Relaxed structures: Fd-3m Mg2GeO4(110) on Pm-3m BaSnO3(110)

1 cell of Mg2GeO4(110) on 2 of BaSnO3(110), with [1-10] along [1-10]; the film is strained by +0.3% and +0.3% in the plane and +0.0% along its normal. The learned potential PET-MAD placed the film on the substrate, for up to three pairs of terminations. DFT then relaxed up to 6 Å on each side of the interface, with the rest of the substrate held and the rest of the film rigid, and the same atoms of each slab alone.

The interface (14 Ba, 14 Ge, 28 Mg, 98 O and 14 Sn atoms), relaxed in r2SCAN+rVV10:
168
Lattice="0 5.8312 0 -8.2465 0 0 0 0 56" pbc="T T F"
O -6.184 4.471 7.611
O -2.061 4.471 7.611
Ba -8.245 5.684 8.619
Ba -4.122 5.684 8.619
O -8.245 2.621 8.763
O -4.122 2.621 8.763
Sn -6.183 2.974 8.86
Sn -2.06 2.974 8.86
O -6.185 1.304 10.058
O -2.061 1.304 10.058
O -6.188 4.23 10.431
O -2.065 4.23 10.431
O -4.124 0.017 11.69
O -0.001 0.017 11.69
Ba -4.126 2.889 11.741
Ba -0.003 2.889 11.741
Sn -6.185 5.826 11.694
Sn -2.062 5.826 11.694
O -6.185 1.458 13.163
O -2.062 1.458 13.163
O -6.185 4.373 13.163
O -2.062 4.373 13.163
Ba -4.123 0 14.621
Ba 0 0 14.621
Sn -6.185 2.916 14.621
O -4.123 2.916 14.621
Sn -2.062 2.916 14.621
O 0 2.916 14.621
O -6.185 1.458 16.078
O -2.062 1.458 16.078
O -6.185 4.373 16.078
O -2.062 4.373 16.078
Sn -6.185 0 17.536
O -4.123 0 17.536
Sn -2.062 0 17.536
O 0 0 17.536
Ba -4.123 2.916 17.536
Ba 0 2.916 17.536
O -6.185 1.458 18.994
O -2.062 1.458 18.994
O -6.185 4.373 18.994
O -2.062 4.373 18.994
Ba -4.123 0 20.452
Ba 0 0 20.452
Sn -6.185 2.916 20.452
O -4.123 2.916 20.452
Sn -2.062 2.916 20.452
O 0 2.916 20.452
O -6.185 1.458 21.91
O -2.062 1.458 21.91
O -6.185 4.373 21.91
O -2.062 4.373 21.91
O -0.001 0.017 23.346
Sn -6.17 0.006 23.37
Ba -8.245 2.883 23.35
Ba -4.113 2.905 23.358
O -4.124 5.792 23.354
Sn -2.082 5.83 23.364
O -1.974 4.312 24.76
O -6.247 4.375 24.814
O -6.159 1.419 24.865
O -2.093 1.406 24.875
O -4.13 2.982 26.118
Ba -0.087 5.659 26.104
O -8.188 2.743 26.265
Sn -2.105 2.943 26.295
Sn -6.121 2.955 26.257
Ba -4.151 5.798 26.494
O -6.428 4.496 27.693
O -2.055 4.464 27.669
O -6.135 1.633 27.845
O -1.851 1.642 27.827
Mg -8.101 1.906 28.086
O -8.231 0.239 29.19
Mg -2.084 0.158 29.173
O -4.136 0.264 29.2
O -4.156 3.131 29.294
Mg -2.165 3.138 29.281
Ge -7.216 4.612 29.288
Ge -5.115 1.707 29.363
O -0.044 3.22 29.426
Mg -4.155 4.626 30.621
O -6.255 1.68 30.728
O -2.099 1.66 30.721
O -6.188 4.626 30.714
O -2.087 4.614 30.708
Mg -0.086 1.677 30.79
Mg -6.209 0.229 32.185
O -4.156 0.229 32.153
O -0.034 0.209 32.171
Ge -3.128 1.684 32.173
Mg -6.209 3.148 32.174
O -4.151 3.144 32.163
O -0.036 3.149 32.201
Ge -1.077 4.594 32.172
O -6.215 1.681 33.619
O -2.098 1.686 33.632
Mg -0.033 1.683 33.626
O -6.222 4.603 33.619
Mg -4.158 4.599 33.625
O -2.093 4.596 33.632
O -4.17 0.236 35.078
Mg -2.095 0.226 35.078
O -0.02 0.215 35.078
Ge -5.19 1.691 35.079
O -4.155 3.146 35.078
Mg -2.095 3.142 35.078
O -0.035 3.137 35.078
Ge -7.247 4.592 35.078
O -6.216 1.68 36.538
O -2.098 1.687 36.524
Mg -0.034 1.683 36.531
O -6.221 4.602 36.538
Mg -4.156 4.599 36.531
O -2.091 4.596 36.525
Mg -6.218 0.227 37.984
O -4.159 0.221 37.984
O -0.032 0.231 37.984
Ge -3.123 1.676 37.984
Mg -6.219 3.142 37.984
O -4.143 3.131 37.984
O -0.047 3.152 37.984
Ge -1.067 4.606 37.985
O -6.215 1.681 39.431
O -2.098 1.686 39.443
Mg -0.033 1.683 39.437
O -6.222 4.603 39.43
Mg -4.158 4.599 39.437
O -2.093 4.596 39.443
O -4.17 0.236 40.889
Mg -2.095 0.226 40.889
O -0.02 0.215 40.889
Ge -5.19 1.691 40.89
O -4.155 3.146 40.889
Mg -2.095 3.142 40.889
O -0.035 3.137 40.89
Ge -7.247 4.592 40.89
O -6.216 1.68 42.349
O -2.098 1.687 42.336
Mg -0.034 1.683 42.342
O -6.221 4.602 42.349
Mg -4.156 4.599 42.343
O -2.091 4.596 42.336
Ge -3.184 1.68 43.74
Ge -1.014 4.593 43.738
Mg -6.215 0.234 43.833
O -4.173 0.211 43.8
O -0.017 0.227 43.806
Mg -6.217 3.143 43.828
O -0.002 3.138 43.804
O -4.179 3.153 43.807
O -2.034 1.686 45.098
O -2.11 4.564 45.129
O -6.168 1.693 45.271
Mg -8.19 1.711 45.351
Mg -4.286 4.543 45.445
O -6.314 4.643 45.388
Mg -2.086 0.215 46.327
Mg -2.134 3.112 46.382
O -3.93 0.213 46.668
Ge -5.033 1.578 46.722
O -4.004 3.015 46.724
O -0.229 0.284 46.79
O -0.242 3.171 46.81
Ge -7.375 4.737 46.855
O -6.033 1.29 48.062
Mg -7.353 2.524 48.325
O -6.769 4.318 48.391

The strained slab of Fd-3m Mg2GeO4(110) alone (14 Ge, 28 Mg and 56 O atoms), relaxed in r2SCAN+rVV10:
98
Lattice="0 5.8312 0 -8.2465 0 0 0 0 34.56" pbc="T T F"
Mg -7.36 2.521 6.928
O -6.76 4.319 6.869
O -6.031 1.29 7.189
Ge -7.365 4.736 8.406
O -0.231 0.276 8.472
Ge -5.037 1.579 8.538
O -4.007 3.017 8.535
O -0.241 3.169 8.456
O -3.936 0.209 8.59
Mg -2.089 0.209 8.929
Mg -2.134 3.11 8.88
Mg -4.284 4.543 9.824
Mg -8.195 1.704 9.914
O -6.311 4.638 9.875
O -6.173 1.689 9.988
O -2.11 4.561 10.134
O -2.04 1.68 10.163
Mg -6.216 0.231 11.434
Mg -6.219 3.14 11.434
O -4.174 0.208 11.458
O -0.019 0.225 11.453
Ge -3.184 1.676 11.527
O -4.18 3.149 11.453
O -0.004 3.134 11.456
Ge -1.014 4.59 11.528
O -6.216 1.678 12.916
O -2.098 1.683 12.928
Mg -0.033 1.681 12.922
O -6.223 4.6 12.915
Mg -4.159 4.596 12.922
O -2.094 4.593 12.928
O -4.171 0.233 14.374
Mg -2.096 0.223 14.374
O -0.021 0.213 14.374
Ge -5.191 1.688 14.375
O -4.156 3.143 14.374
Mg -2.096 3.139 14.374
O -0.036 3.134 14.375
Ge -7.247 4.589 14.375
O -6.217 1.677 15.834
O -2.099 1.684 15.821
Mg -0.035 1.681 15.827
O -6.222 4.599 15.834
Mg -4.157 4.596 15.828
O -2.092 4.593 15.821
Mg -6.219 0.224 17.28
O -4.159 0.218 17.28
O -0.033 0.228 17.28
Ge -3.124 1.673 17.28
Mg -6.22 3.139 17.28
O -4.144 3.128 17.28
O -0.048 3.149 17.28
Ge -1.068 4.604 17.281
O -6.216 1.678 18.727
O -2.098 1.683 18.74
Mg -0.033 1.681 18.733
O -6.223 4.6 18.726
Mg -4.159 4.596 18.733
O -2.094 4.593 18.739
O -4.171 0.233 20.186
Mg -2.096 0.223 20.186
O -0.021 0.213 20.186
Ge -5.191 1.688 20.187
O -4.156 3.143 20.186
Mg -2.096 3.139 20.186
O -0.036 3.134 20.186
Ge -7.247 4.589 20.186
O -6.217 1.677 21.645
O -2.099 1.684 21.632
Mg -0.035 1.681 21.638
O -6.222 4.599 21.645
Mg -4.157 4.596 21.639
O -2.092 4.593 21.633
Ge -3.185 1.677 23.036
Ge -1.014 4.59 23.034
Mg -6.216 0.231 23.13
O -4.174 0.208 23.097
O -0.018 0.224 23.102
Mg -6.218 3.14 23.125
O -0.003 3.135 23.101
O -4.18 3.15 23.104
O -2.035 1.684 24.394
O -2.111 4.561 24.425
Mg -8.191 1.708 24.648
O -6.169 1.69 24.567
Mg -4.287 4.54 24.741
O -6.315 4.64 24.685
Mg -2.087 0.212 25.623
Mg -2.135 3.109 25.678
O -3.931 0.21 25.965
Ge -5.034 1.575 26.018
O -4.005 3.012 26.021
O -0.23 0.281 26.086
O -0.243 3.168 26.107
Ge -7.376 4.734 26.152
O -6.034 1.287 27.358
Mg -7.354 2.521 27.622
O -6.77 4.315 27.688

The interface (14 Ba, 14 Ge, 28 Mg, 98 O and 14 Sn atoms), relaxed in r2SCAN+rVV10:
168
Lattice="0 5.8312 0 -8.2465 0 0 0 0 53.76" pbc="T T F"
O -6.184 4.471 6.613
O -2.061 4.471 6.613
Ba -8.245 5.684 7.621
Ba -4.122 5.684 7.621
O -8.245 2.621 7.765
O -4.122 2.621 7.765
Sn -6.183 2.974 7.862
Sn -2.06 2.974 7.862
O -6.185 1.304 9.06
O -2.061 1.304 9.06
O -6.188 4.23 9.433
O -2.065 4.23 9.433
O -4.124 0.017 10.692
O -0.001 0.017 10.692
Ba -4.126 2.889 10.743
Ba -0.003 2.889 10.743
Sn -6.185 5.826 10.696
Sn -2.062 5.826 10.696
O -6.185 1.458 12.165
O -2.062 1.458 12.165
O -6.185 4.373 12.165
O -2.062 4.373 12.165
Ba -4.123 0 13.623
Ba 0 0 13.623
Sn -6.185 2.916 13.623
O -4.123 2.916 13.623
Sn -2.062 2.916 13.623
O 0 2.916 13.623
O -6.185 1.458 15.081
O -2.062 1.458 15.081
O -6.185 4.373 15.081
O -2.062 4.373 15.081
Sn -6.185 0 16.538
O -4.123 0 16.538
Sn -2.062 0 16.538
O 0 0 16.538
Ba -4.123 2.916 16.538
Ba 0 2.916 16.538
O -6.185 1.458 17.996
O -2.062 1.458 17.996
O -6.185 4.373 17.996
O -2.062 4.373 17.996
Ba -4.123 0 19.454
Ba 0 0 19.454
Sn -6.185 2.916 19.454
O -4.123 2.916 19.454
Sn -2.062 2.916 19.454
O 0 2.916 19.454
O -6.185 1.458 20.912
O -2.062 1.458 20.912
O -6.185 4.373 20.912
O -2.062 4.373 20.912
Ba -4.122 2.883 22.349
O -4.125 0.017 22.351
Sn -2.047 0.006 22.37
Ba -8.236 2.905 22.358
Sn -6.205 5.83 22.365
O -0.001 5.792 22.36
O -6.098 4.312 23.764
O -2.124 4.376 23.818
O -6.217 1.406 23.879
O -2.036 1.418 23.869
O -0.007 2.981 25.123
Ba -4.21 5.659 25.103
O -4.066 2.744 25.269
Sn -6.228 2.943 25.296
Sn -1.998 2.954 25.256
Ba -0.028 5.797 25.492
O -6.179 4.464 26.672
O -2.305 4.495 26.696
O -5.975 1.642 26.831
O -2.012 1.635 26.848
Mg -3.979 1.906 27.087
Mg -6.208 0.157 28.172
O -4.108 0.24 28.195
O -0.013 0.265 28.203
Mg -6.289 3.138 28.281
O -0.033 3.13 28.3
Ge -3.094 4.612 28.289
Ge -0.993 1.706 28.364
O -4.167 3.219 28.429
Mg -0.033 4.627 29.623
O -6.223 1.659 29.724
O -2.132 1.68 29.732
O -6.212 4.614 29.711
O -2.066 4.626 29.717
Mg -4.21 1.676 29.791
O -4.157 0.209 31.176
Mg -2.086 0.229 31.185
O -0.035 0.23 31.158
Ge -7.253 1.684 31.174
O -4.161 3.149 31.205
Mg -2.087 3.148 31.173
O -0.027 3.145 31.167
Ge -5.201 4.594 31.173
O -6.222 1.681 32.635
Mg -4.157 1.684 32.628
O -2.092 1.687 32.622
O -6.217 4.603 32.634
O -2.099 4.596 32.621
Mg -0.035 4.599 32.628
Mg -6.219 0.225 34.081
O -4.159 0.231 34.081
O -0.033 0.221 34.081
Ge -1.067 1.677 34.082
Mg -6.219 3.142 34.081
O -0.048 3.131 34.081
O -4.144 3.152 34.081
Ge -3.124 4.607 34.081
O -6.223 1.68 35.527
Mg -4.158 1.684 35.533
O -2.094 1.687 35.54
O -6.215 4.603 35.528
O -2.098 4.597 35.54
Mg -0.033 4.6 35.534
O -4.171 0.216 36.986
Mg -2.096 0.226 36.986
O -0.021 0.236 36.986
Ge -7.247 1.691 36.987
O -4.156 3.137 36.986
Mg -2.096 3.141 36.986
O -0.036 3.146 36.987
Ge -5.191 4.592 36.987
O -6.222 1.681 38.446
Mg -4.157 1.684 38.44
O -2.092 1.687 38.433
O -6.217 4.603 38.446
O -2.099 4.596 38.433
Mg -0.035 4.599 38.439
Mg -6.219 0.225 39.892
O -4.159 0.231 39.892
O -0.033 0.221 39.892
Ge -1.067 1.677 39.893
Mg -6.219 3.142 39.892
O -0.048 3.131 39.892
O -4.144 3.152 39.892
Ge -3.124 4.607 39.892
O -6.223 1.68 41.338
Mg -4.158 1.684 41.345
O -6.215 4.603 41.339
Mg -0.033 4.6 41.345
O -2.094 1.687 41.351
O -2.098 4.597 41.352
O -4.156 0.189 42.839
O -0.013 0.213 42.787
Mg -2.048 0.262 42.781
Ge -7.263 1.684 42.795
Mg -2.048 3.106 42.782
O -4.157 3.178 42.84
O -0.011 3.156 42.788
Ge -5.241 4.6 42.815
O -6.194 1.683 44.197
Mg -4.178 1.683 44.248
O -2.143 1.684 44.243
O -2.05 4.6 44.173
O -6.17 4.599 44.354
Mg -0.021 4.599 44.385
Ge -3.338 4.598 45.284
O -0.042 0.259 45.67
O -0.044 3.11 45.671
O -4.162 0.178 45.75
Mg -6.345 0.364 45.752
Ge -1.064 1.683 45.774
Mg -6.346 3.001 45.753
O -4.16 3.186 45.753
O -5.841 1.683 47.061
Mg -3.955 1.682 47.122
O -2.084 1.682 47.149

The strained slab of Fd-3m Mg2GeO4(110) alone (14 Ge, 28 Mg and 56 O atoms), relaxed in r2SCAN+rVV10:
98
Lattice="0 5.8312 0 -8.2465 0 0 0 0 33.6" pbc="T T F"
Mg -3.964 1.682 6.624
O -2.086 1.683 6.635
O -5.854 1.682 6.725
O -4.158 0.179 8.029
Mg -6.351 0.363 8.027
Ge -1.068 1.682 8.012
Mg -6.35 3.001 8.028
O -4.159 3.185 8.03
O -0.047 0.256 8.116
O -0.047 3.107 8.117
Ge -3.342 4.597 8.498
O -6.172 4.598 9.435
Mg -0.025 4.597 9.403
Mg -4.178 1.681 9.522
O -2.143 1.681 9.545
O -6.198 1.681 9.587
O -2.056 4.597 9.614
O -4.162 0.192 10.95
O -4.163 3.17 10.949
O -0.016 0.211 10.998
Mg -2.054 0.258 11.003
Ge -7.266 1.681 10.992
Mg -2.054 3.104 11.003
O -0.014 3.152 10.997
Ge -5.241 4.597 10.974
O -6.225 1.678 12.448
Mg -4.16 1.681 12.441
O -2.096 1.684 12.435
O -6.22 4.6 12.448
O -2.103 4.593 12.434
Mg -0.039 4.596 12.441
Mg -6.223 0.222 13.894
O -4.163 0.228 13.894
O -0.036 0.218 13.894
Ge -1.071 1.674 13.895
Mg -6.223 3.139 13.894
O -4.147 3.149 13.894
O -0.051 3.128 13.894
Ge -3.127 4.604 13.894
O -6.226 1.677 15.34
Mg -4.162 1.681 15.347
O -6.219 4.599 15.341
Mg -0.037 4.597 15.347
O -2.097 1.684 15.353
O -2.102 4.594 15.354
O -4.174 0.213 16.8
Mg -2.099 0.223 16.8
O -0.024 0.233 16.799
Ge -7.251 1.688 16.8
O -4.159 3.134 16.799
Mg -2.099 3.138 16.799
O -0.04 3.143 16.8
Ge -5.194 4.589 16.8
O -2.096 1.684 18.246
O -2.103 4.593 18.246
O -6.225 1.678 18.259
Mg -4.16 1.681 18.253
O -6.22 4.6 18.259
Mg -0.039 4.596 18.252
Mg -6.223 0.222 19.705
O -4.163 0.228 19.705
O -0.036 0.218 19.705
Ge -1.071 1.674 19.706
Mg -6.223 3.139 19.705
O -4.147 3.149 19.705
O -0.051 3.128 19.705
Ge -3.127 4.604 19.706
O -6.226 1.677 21.151
Mg -4.162 1.681 21.158
O -2.097 1.684 21.165
O -6.219 4.599 21.152
O -2.102 4.594 21.165
Mg -0.037 4.597 21.158
O -0.016 0.21 22.6
Mg -2.052 0.259 22.594
Ge -7.267 1.681 22.608
Mg -2.051 3.103 22.595
O -0.014 3.153 22.601
Ge -5.245 4.597 22.628
O -4.159 0.186 22.652
O -4.161 3.175 22.653
O -6.197 1.68 24.01
O -2.054 4.597 23.986
Mg -4.182 1.68 24.061
O -2.147 1.681 24.056
O -6.173 4.596 24.167
Mg -0.024 4.596 24.199
Ge -3.341 4.595 25.097
O -0.046 0.256 25.483
O -0.048 3.107 25.484
O -4.166 0.175 25.563
Mg -6.348 0.361 25.566
Ge -1.067 1.68 25.587
Mg -6.349 2.998 25.566
O -4.163 3.183 25.566
O -5.844 1.68 26.874
Mg -3.958 1.679 26.935
O -2.088 1.679 26.962
